Relaxed surfaces of Mn2Fe5 (P-1)

Miller indices refer to the conventional cell with roughly a = 4.7 Å, b = 5.6 Å, c = 6.3 Å, alpha = 90.0°, beta = 98.0°, gamma = 107.6°. A slab's termination, or an adsorbate's site, needn't be the most stable one. Unless it was free, the lattice is the bulk crystal's, which may come from another functional.

A (1-22) slab (60 Fe and 24 Mn atoms, net moment 156.5 μB), relaxed in r2SCAN:
84
Lattice="8.8248 0 0 -1.1743 9.4327 0 0 0 24.7821" pbc="T T F"
Mn 1.602 8.451 7.039
Mn 7.73 0.382 7.086
Mn 7.104 5.06 7.139
Mn 3.249 6.434 7.109
Fe 4.631 4.255 7.154
Fe 0.766 5.81 7.233
Fe 5.665 7.23 7.187
Fe 4.06 9.127 7.233
Fe 1.344 1.093 7.26
Fe 6.146 2.412 7.259
Fe -0.192 2.95 7.253
Fe 2.187 3.76 7.286
Fe 3.718 1.761 7.378
Fe -0.802 7.713 7.357
Mn 5.049 5.794 9.196
Fe 6.008 8.406 9.225
Fe -0.407 9.212 9.244
Fe 3.188 0.338 9.258
Mn 5.657 1.052 9.314
Fe 8.112 1.796 9.259
Mn 1.754 2.434 9.347
Fe 4.163 3.173 9.254
Fe 6.528 3.711 9.283
Mn 0.134 4.427 9.255
Fe 2.592 5.093 9.265
Fe 7.496 6.48 9.28
Fe 1.104 7.113 9.288
Fe 3.523 7.892 9.251
Mn 7.414 0.433 11.325
Mn 3.52 1.815 11.346
Fe 4.492 4.426 11.339
Fe 6.903 5.197 11.3
Fe 0.504 5.81 11.332
Fe 5.417 7.237 11.337
Fe 1.47 8.58 11.308
Fe 1.06 1.055 11.361
Fe 5.983 2.523 11.36
Fe 8.409 3.109 11.405
Fe 2.004 3.926 11.383
Mn 2.958 6.508 11.367
Mn -0.948 7.87 11.379
Fe 3.824 9.134 11.395
Fe 2.955 0.394 13.399
Fe 5.374 1.211 13.377
Fe 7.801 1.797 13.422
Mn 1.439 2.505 13.436
Fe 3.899 3.265 13.421
Fe -0.039 4.619 13.387
Mn 4.733 5.883 13.404
Fe 7.192 6.515 13.446
Mn 0.826 7.244 13.416
Fe 3.28 7.943 13.45
Fe -0.707 9.327 13.443
Mn 6.37 3.887 13.457
Fe 2.315 5.173 13.474
Fe 5.707 8.556 13.482
Mn 3.205 1.886 15.435
Fe 7.255 0.609 15.499
Fe 0.796 1.147 15.528
Fe 5.672 2.524 15.523
Mn 8.126 3.268 15.468
Fe 1.771 3.982 15.524
Fe 4.192 4.541 15.538
Fe 0.262 5.861 15.531
Fe 2.681 6.64 15.494
Fe 5.113 7.273 15.502
Fe 1.192 8.659 15.517
Mn 3.65 9.326 15.527
Fe 6.601 5.347 15.557
Mn 7.56 7.959 15.586
Fe 1.241 2.559 17.404
Fe 4.587 6.039 17.425
Fe 2.772 0.56 17.496
Fe 5.151 1.37 17.529
Fe 7.638 1.908 17.523
Fe 3.615 3.227 17.522
Fe -0.275 4.626 17.549
Fe 3.019 7.943 17.55
Fe 0.328 0.065 17.628
Fe 6.944 6.523 17.595
Mn 5.505 8.693 17.643
Mn 6.054 3.938 17.696
Mn 2.183 5.302 17.743
Mn 0.535 7.319 17.673

A (011) slab (30 Fe and 12 Mn atoms, net moment 79.1 μB), relaxed in r2SCAN:
42
Lattice="4.7582 0 0 -1.1089 8.7503 0 0 0 24.7911" pbc="T T F"
Mn 2.343 4.961 7.121
Mn 0.445 8.63 7.063
Fe 1.937 2.398 7.219
Fe -0.136 3.661 7.199
Fe 0.029 6.102 7.243
Fe 2.804 7.514 7.226
Fe 4.162 1.292 7.358
Mn 3.178 3.268 9.231
Mn 1.307 6.997 9.228
Fe 2.783 0.747 9.255
Fe 0.657 2 9.323
Fe 0.895 4.464 9.258
Fe 3.552 5.805 9.323
Fe -0.943 8.273 9.269
Fe 3.914 1.471 11.305
Fe 2.098 5.307 11.347
Fe -0.074 6.509 11.34
Fe 2.588 7.769 11.323
Mn 1.436 0.286 11.385
Fe 1.861 2.82 11.362
Mn -0.424 3.996 11.422
Mn 0.441 2.273 13.407
Fe 3.429 6.002 13.444
Mn 1.192 7.312 13.369
Fe 3.666 8.489 13.429
Fe 2.722 1.087 13.486
Fe 2.939 3.54 13.469
Fe 0.843 4.8 13.451
Fe 1.22 0.558 15.468
Fe 3.853 1.811 15.536
Fe 1.711 3.036 15.522
Fe 1.975 5.504 15.468
Fe -0.126 6.845 15.533
Mn -0.539 4.312 15.563
Mn 2.349 8.041 15.56
Fe 2.474 1.267 17.434
Fe 0.739 5.207 17.548
Fe 4.699 0.161 17.572
Fe 2.723 3.795 17.565
Fe 0.904 7.648 17.592
Mn 0.324 2.679 17.728
Mn 3.184 6.348 17.67

A (12-1) slab (60 Fe and 24 Mn atoms, net moment 158.4 μB), relaxed in r2SCAN:
84
Lattice="7.4135 0 0 -1.15 11.2322 0 0 0 24.8733" pbc="T T F"
Mn 2.517 8.663 7.039
Fe 0.128 0.65 7.068
Mn 4.928 1.55 7.062
Fe 6.109 5.385 7.076
Mn 2.159 2.294 7.22
Mn 5.322 7.864 7.188
Fe 4.112 3.999 7.313
Fe 1.384 4.772 7.27
Fe 3.308 6.213 7.281
Fe -0.1 9.542 7.34
Fe 1.84 11.084 7.259
Fe 6.943 3.106 7.433
Fe 0.531 7.054 7.44
Fe 4.533 10.329 7.362
Fe 2.704 4.239 9.242
Fe 1.207 9.037 9.249
Mn 1.528 0.267 9.268
Mn 6.269 0.993 9.253
Fe 5.448 3.403 9.28
Mn -0.051 5.102 9.328
Mn 4.74 5.866 9.33
Fe 3.896 8.301 9.279
Fe 5.856 9.792 9.302
Fe 3.073 10.635 9.296
Fe 3.565 1.859 9.353
Fe 0.8 2.691 9.41
Fe 2.004 6.661 9.362
Fe -0.735 7.526 9.383
Fe 4.823 1.301 11.341
Fe 5.174 7.735 11.298
Fe 0.146 0.54 11.414
Fe 2.082 2.044 11.375
Fe 6.729 2.896 11.403
Mn 4.037 3.726 11.385
Mn 1.364 4.472 11.406
Fe 0.552 6.883 11.375
Mn 2.476 8.584 11.396
Mn -0.198 9.325 11.413
Fe 4.502 10.188 11.389
Fe 1.754 11.009 11.392
Fe 6.045 5.343 11.508
Fe 3.296 6.167 11.461
Fe 3.031 10.378 13.412
Fe 0.282 11.203 13.365
Mn 6.112 0.841 13.468
Mn 3.439 1.587 13.488
Fe 0.748 2.417 13.47
Fe 5.395 3.269 13.499
Fe 2.654 4.012 13.532
Fe -0.083 4.772 13.459
Fe 4.572 5.536 13.481
Fe 1.824 6.358 13.484
Mn 6.525 7.22 13.46
Mn 3.851 7.961 13.477
Fe 5.775 9.663 13.498
Fe 1.153 8.81 13.575
Mn 0.114 0.211 15.546
Fe 6.676 2.621 15.464
Fe 3.912 3.454 15.52
Fe -0.352 9.019 15.491
Fe 4.323 9.885 15.511
Mn 1.587 10.679 15.544
Fe 4.772 1.074 15.632
Fe 2.028 1.91 15.593
Mn 1.208 4.32 15.621
Mn 5.949 5.046 15.606
Fe 3.253 5.91 15.577
Fe 0.471 6.753 15.571
Fe 5.12 7.508 15.624
Fe 2.431 8.244 15.594
Fe 0.534 2.207 17.44
Fe 5.796 9.491 17.433
Fe 1.794 6.216 17.511
Fe 6.426 7.003 17.533
Fe 6.092 0.541 17.603
Fe 3.365 1.313 17.56
Fe 4.486 5.461 17.614
Fe 3.018 10.332 17.592
Mn 5.318 3.019 17.653
Mn 1.005 8.681 17.685
Mn 2.548 3.763 17.811
Fe -0.065 4.663 17.805
Mn 3.809 7.882 17.834
Fe 0.218 11.16 17.797

A (-221) slab (60 Fe and 24 Mn atoms, net moment 157.8 μB), relaxed in r2SCAN:
84
Lattice="6.4181 0 0 0.7935 12.95 0 0 0 24.8631" pbc="T T F"
Mn 4.016 3.55 7.049
Fe 2.826 8.217 7.084
Fe 5.81 11.705 7.055
Fe 5.64 1.612 7.231
Mn 1.601 2.504 7.208
Fe 2.147 5.362 7.248
Mn 4.586 6.317 7.162
Mn 1.775 12.697 7.218
Fe 3.445 0.595 7.337
Fe 6.393 4.465 7.321
Fe 0.575 7.248 7.316
Fe 5.207 9.013 7.327
Fe 3.554 10.82 7.316
Fe 1.132 9.948 7.422
Fe 3.551 2.132 9.179
Fe 5.919 2.975 9.219
Fe 6.564 5.849 9.241
Mn 5.316 0.2 9.293
Fe 1.867 3.988 9.33
Fe 4.268 4.86 9.288
Mn 2.553 6.788 9.28
Fe 4.952 7.686 9.341
Mn 5.495 10.514 9.31
Fe 3.663 12.253 9.318
Fe 1.272 1.186 9.362
Fe 0.762 8.596 9.358
Mn 3.144 9.441 9.364
Fe 1.455 11.333 9.376
Fe 1.389 2.592 11.35
Mn 6.126 4.486 11.303
Fe 4.309 6.287 11.337
Fe 1.586 12.757 11.325
Mn 3.173 0.768 11.382
Fe 5.594 1.66 11.386
Mn 3.766 3.451 11.384
Fe 2.086 5.368 11.379
Mn 6.727 7.207 11.416
Fe 5.003 9.102 11.362
Fe 0.957 9.966 11.399
Fe 2.703 8.157 11.479
Fe 3.342 10.946 11.471
Fe 5.709 11.831 11.483
Fe 5.635 3.095 13.38
Fe 1.584 3.98 13.392
Fe 2.223 6.769 13.384
Mn 4.617 7.719 13.447
Fe 4.957 0.316 13.477
Mn 0.959 1.208 13.481
Fe 3.34 2.169 13.538
Fe 3.969 4.96 13.464
Fe 6.341 5.824 13.501
Fe 0.617 8.639 13.526
Fe 2.84 9.558 13.484
Mn 1.16 11.475 13.479
Fe 3.537 12.334 13.513
Mn 5.218 10.44 13.56
Fe 2.86 0.79 15.501
Fe 1.263 2.673 15.545
Fe 3.471 3.593 15.487
Mn 1.782 5.485 15.499
Fe 4.164 6.33 15.505
Fe 6.392 7.24 15.522
Fe 3.058 10.938 15.534
Mn 5.235 1.776 15.57
Mn 5.849 4.412 15.553
Mn 2.373 8.138 15.583
Fe 4.78 9.077 15.622
Fe 0.658 10.066 15.575
Fe 5.425 11.951 15.644
Fe 1.375 12.794 15.684
Fe 3.794 4.978 17.441
Fe 0.687 1.381 17.526
Fe 1.371 4.106 17.547
Fe 6.137 5.912 17.536
Fe 4.351 7.678 17.547
Fe 4.951 10.461 17.542
Fe 4.91 0.364 17.633
Mn 3.151 2.229 17.646
Fe 2.779 9.564 17.615
Mn 6.758 8.609 17.701
Mn 3.325 12.422 17.655
Fe 5.534 3.221 17.808
Fe 2.099 6.709 17.779
Mn 0.91 11.376 17.815

A (010) slab (20 Fe and 8 Mn atoms, net moment 53.1 μB), relaxed in r2SCAN:
28
Lattice="4.7582 0 0 0.8624 6.3074 0 0 0 25.3858" pbc="T T F"
Fe 4.851 1.876 7.337
Fe 1.629 5.545 7.756
Mn 2.458 2.921 7.878
Mn 3.172 0.161 8.201
Fe 4.926 3.832 8.821
Fe 1.066 1.136 9.252
Fe 2.741 4.746 9.622
Fe 3.668 2.067 9.976
Fe 5.396 5.724 10.376
Fe 1.504 2.986 10.849
Mn 2.319 0.315 11.297
Mn 4.035 4.006 11.642
Fe 4.782 1.271 11.978
Fe 1.744 4.87 12.455
Fe 2.721 2.237 12.931
Fe 4.442 5.835 13.408
Mn 0.43 3.101 13.744
Mn 1.283 0.484 14.089
Fe 2.961 4.121 14.537
Fe 3.827 1.383 15.01
Fe 0.797 5.039 15.41
Fe 1.724 2.36 15.764
Fe 3.399 5.971 16.134
Fe 4.297 3.275 16.565
Mn 0.431 0.638 17.184
Mn 2.006 4.186 17.508
Fe 2.836 1.562 17.629
Fe 4.373 5.231 18.048

A (01-1) slab (30 Fe and 12 Mn atoms, net moment 79.6 μB), relaxed in r2SCAN with the first 16 atoms held:
42
Lattice="4.7582 0 0 -1.9245 8.3574 0 0 0 27.0857" pbc="T T F"
Mn 1.243 1.445 11.228
Fe 2.643 3.523 11.499
Fe -0.918 5.596 11.828
Mn 0.481 7.673 12.098
Fe 3.716 1.48 12.407
Mn 0.384 3.587 12.755
Fe 1.753 5.726 13.093
Fe -1.749 7.854 13.396
Fe 1.642 1.555 13.746
Fe 2.87 3.765 13.939
Fe -0.422 5.823 14.289
Fe 0.834 7.952 14.592
Mn 4.128 1.733 14.93
Fe 0.795 3.84 15.279
Mn 2.106 6.004 15.587
Fe -1.253 8.082 15.857
Fe -0.161 7.189 7.419
Fe 2.806 1.132 7.622
Mn -0.428 3.256 7.65
Fe 1.194 5.148 8.097
Mn 2.268 7.419 8.386
Fe 0.737 1.156 8.731
Fe 2.14 3.19 9.094
Fe -1.074 5.357 9.167
Fe 0.051 7.569 9.642
Fe 3.416 1.238 9.979
Fe -0.042 3.4 10.197
Mn 1.377 5.532 10.559
Fe 2.756 7.643 10.923
Fe 1.886 1.805 16.123
Mn 3.264 3.889 16.496
Fe -0.193 6.052 16.818
Mn 1.257 8.149 17.064
Fe -0.139 1.938 17.457
Fe 1.028 4.093 17.829
Fe 2.498 6.182 18.164
Fe 0.964 0 18.428
Fe 2.457 2.031 18.422
Fe 3.461 4.114 19.025
Mn 0.181 6.217 19.375
Fe 3.516 0.159 19.509
Mn 0.457 2.283 19.897

A (1-10) slab (30 Fe and 12 Mn atoms, net moment 79.1 μB), relaxed in r2SCAN:
42
Lattice="6.4181 0 0 -0.6363 6.3342 0 0 0 26.8103" pbc="T T F"
Mn 3.828 3.486 7.254
Fe 0.101 4.269 7.593
Fe 2.179 5.501 7.909
Mn 4.68 6.255 7.909
Fe 1.233 0.905 8.388
Fe 3.518 1.536 8.799
Fe 5.796 2.463 9.017
Fe 1.868 3.369 9.253
Fe 4.267 4.264 9.611
Fe 0.173 5.201 9.727
Mn 2.536 6.006 10.342
Fe 5.579 0.536 10.515
Fe 1.391 1.442 10.762
Mn 3.787 2.245 11.171
Mn -0.273 3.274 11.387
Fe 2.1 4.006 11.734
Fe 4.316 4.924 12.039
Mn 0.34 5.774 12.287
Fe 3.355 0.325 12.769
Fe 5.657 1.236 12.91
Fe 1.593 2.057 13.172
Fe 3.969 2.956 13.638
Fe -0.094 3.777 13.9
Fe 2.208 4.688 14.041
Mn 4.586 5.573 14.524
Fe 1.246 0.089 14.771
Fe 3.462 1.008 15.077
Mn 5.836 1.74 15.424
Mn 1.775 2.768 15.639
Fe 4.171 3.572 16.048
Fe -0.017 4.478 16.296
Mn 2.39 5.341 16.468
Fe 4.753 6.147 17.083
Fe 1.296 0.749 17.199
Fe 3.694 1.644 17.558
Fe -0.234 2.551 17.793
Fe 2.044 3.478 18.011
Fe 4.329 4.108 18.423
Mn 0.246 5.093 18.901
Fe 2.747 5.846 18.901
Fe 5.461 0.745 19.218
Mn 1.734 1.527 19.556

A (-111) slab (30 Fe and 12 Mn atoms, net moment 79.8 μB), relaxed in r2SCAN:
42
Lattice="6.4181 0 0 1.4298 7.2743 0 0 0 25.0351" pbc="T T F"
Mn 1.694 2.302 7.148
Fe 5.478 1.381 7.38
Fe 3.396 0.268 7.794
Mn 2.372 6.785 7.823
Fe 6.449 5.738 7.97
Fe 4.175 4.919 8.4
Fe 5.955 3.183 8.927
Fe 1.789 4.194 8.868
Fe 3.597 2.425 8.98
Fe 1.301 1.48 9.496
Mn 5.296 0.51 9.733
Fe 4.29 6.878 10.002
Fe 2.072 6.065 10.305
Mn 6.13 5.184 10.465
Mn 3.759 4.208 10.849
Fe 1.392 3.373 11.099
Fe 5.59 2.508 11.341
Mn 3.187 1.624 11.529
Fe 0.799 0.712 11.774
Fe 6.348 7.1 12.18
Fe 3.966 6.256 12.418
Fe 1.596 5.302 12.617
Fe 5.633 4.459 12.855
Fe 3.334 3.572 13.261
Mn 0.945 2.66 13.506
Fe 4.96 1.776 13.694
Fe 2.74 0.911 13.936
Mn 0.374 0.077 14.186
Mn 5.85 6.375 14.57
Fe 3.49 5.494 14.73
Fe 1.273 4.681 15.034
Mn 5.254 3.774 15.302
Fe 2.832 2.804 15.539
Fe 4.595 1.101 16.108
Fe 0.535 1.86 16.055
Fe 2.343 0.09 16.167
Fe 1.387 6.64 16.635
Fe 5.532 5.821 17.065
Fe 7.154 4.016 17.241
Mn 3.19 4.773 17.212
Fe 5.072 2.903 17.655
Mn 2.439 1.982 17.887
